Relaxed point defects in ZnHfN2 (P3m1)

Each is one defect in a periodic cell, named by the atoms that it adds and removes. Nearby atoms may have rearranged, and its site needn't be the most stable one. Unless it was free, the lattice is the bulk crystal's, which may come from another functional.

One interstitial He atom (HeHf14N28Zn14), relaxed in r2SCAN with the lattice free:
57
Lattice="0 0 10.579 -6.5028 -5.6316 10.579 1.6257 -8.4474 -10.579" pbc="T T T"
N -1.602 -10.309 -4.252
N -0.009 -7.51 -4.256
Hf -0.007 -9.381 -2.897
Hf 0.008 -3.751 -2.897
N -1.63 -8.448 -1.927
N 0.004 -5.635 -1.945
Zn -3.245 -11.257 -0.015
Zn -1.628 -8.447 0.003
Zn -0.009 -5.629 -0.015
N -1.624 -10.322 1.02
N 0.006 -7.506 1.024
N -1.629 -4.692 1.02
N 0.001 -1.88 1.02
Hf -4.877 -12.202 2.328
Hf -3.247 -9.386 2.373
Hf 0.002 -9.387 2.37
Hf -1.628 -6.566 2.373
Hf -0.002 -3.756 2.37
N -3.236 -11.255 3.338
N -0.015 -5.622 3.338
N -0.001 -0.018 3.338
N -1.626 -8.449 3.35
N -3.25 -5.631 3.35
N -1.626 -2.816 3.353
He -4.877 -12.202 4.701
Zn -3.107 -11.185 5.279
Zn -4.854 -8.48 5.287
Zn -1.609 -8.411 5.287
Zn -3.291 -5.635 5.287
Zn -0.14 -5.546 5.279
Zn -1.626 -2.816 5.289
Zn -0.004 -0.164 5.279
N -4.874 -10.316 6.323
N -3.251 -7.509 6.321
N -1.651 -4.68 6.327
N 0.001 -1.905 6.327
Hf -4.877 -12.202 7.616
Hf -3.263 -9.386 7.672
Hf -4.871 -6.56 7.672
Hf -1.62 -6.58 7.672
Hf -3.252 -3.763 7.682
N -4.876 -14.074 8.634
N -3.257 -11.265 8.634
N -1.626 -2.816 8.649
N -4.875 -8.443 8.652
N -3.249 -5.635 8.652
Zn -4.876 -8.446 10.582
Zn -3.25 -5.634 10.582
Zn -1.626 -2.816 10.579
Zn 0.002 -0.009 10.564
N -4.878 -10.331 11.603
N -3.251 -7.509 11.603
N -4.883 -4.689 11.603
Hf -3.252 -3.752 12.949
Hf -4.879 -6.574 12.952
N -4.878 -8.447 13.929
N -4.871 -4.7 16.902
